Relaxed surfaces of PdF2 (Pbcn)

Miller indices refer to the conventional cell with roughly a = 5.1 Å, b = 6.0 Å, c = 5.5 Å. A slab's termination, or an adsorbate's site, needn't be the most stable one. Unless it was free, the lattice is the bulk crystal's, which may come from another functional.

A (100) slab with CO added as an adsorbate (1 C, 16 F, 1 O and 8 Pd atoms), relaxed in r2SCAN with the first 16 atoms held:
26
Lattice="5.591 0 0 0 6.1047 0 0 0 23.854" pbc="T T F"
F 3.083 0.441 6.151
F 0.287 5.664 6.151
Pd 1.386 0.888 7.143
Pd 4.181 5.217 7.143
F 5.345 1.104 8.222
F 2.549 5 8.222
F 2.377 2.258 8.254
F 5.172 3.846 8.254
Pd 4.191 2.284 9.499
Pd 1.396 3.821 9.499
F 3.191 0.71 10.615
F 0.396 5.395 10.615
F 0.396 2.342 10.738
F 3.191 3.762 10.738
Pd 1.396 0.769 11.853
Pd 4.192 5.336 11.853
F 5.236 0.645 13.041
F 5.107 3.725 13.049
F 2.265 5.258 13.033
F 2.557 2.146 13.099
Pd 1.076 4.237 14.333
Pd 3.998 2.571 14.392
F 5.501 3.15 15.579
F 2.378 4.606 15.652
C 3.057 1.781 15.759
O 2.478 1.345 16.622

A (100) slab (16 F and 8 Pd atoms), relaxed in r2SCAN with the first 16 atoms held:
24
Lattice="5.591 0 0 0 6.1047 0 0 0 23.854" pbc="T T F"
F 3.083 0.441 6.151
F 0.287 5.664 6.151
Pd 1.386 0.888 7.143
Pd 4.181 5.217 7.143
F 5.345 1.104 8.222
F 2.549 5 8.222
F 2.377 2.258 8.254
F 5.172 3.846 8.254
Pd 4.191 2.284 9.499
Pd 1.396 3.821 9.499
F 3.191 0.71 10.615
F 0.396 5.395 10.615
F 0.396 2.342 10.738
F 3.191 3.762 10.738
Pd 1.396 0.769 11.853
Pd 4.192 5.336 11.853
F 5.176 0.795 13.098
F 2.542 1.942 13.141
F 5.34 4.157 13.135
F 2.371 5.304 13.093
Pd 4.18 2.159 14.213
Pd 1.384 3.937 14.209
F 0.289 2.604 15.2
F 3.081 3.489 15.202

A (100) slab with CO added as an adsorbate (1 C, 16 F, 1 O and 8 Pd atoms), relaxed in HSE06+D4 with the first 16 atoms held:
26
Lattice="5.591 0 0 0 6.1047 0 0 0 23.854" pbc="T T F"
F 3.083 0.441 6.151
F 0.287 5.664 6.151
Pd 1.386 0.888 7.143
Pd 4.181 5.217 7.143
F 5.345 1.104 8.222
F 2.549 5 8.222
F 2.377 2.258 8.254
F 5.172 3.846 8.254
Pd 4.191 2.284 9.499
Pd 1.396 3.821 9.499
F 3.191 0.71 10.615
F 0.396 5.395 10.615
F 0.396 2.342 10.738
F 3.191 3.762 10.738
Pd 1.396 0.769 11.853
Pd 4.192 5.336 11.853
F 5.253 0.607 13.04
F 2.267 5.27 13.023
F 2.587 2.126 13.138
F 5.115 3.738 13.06
Pd 1.09 4.235 14.323
Pd 4.049 2.539 14.38
F 5.548 3.091 15.547
F 2.409 4.573 15.616
C 3.133 1.692 15.757
O 2.57 1.24 16.61
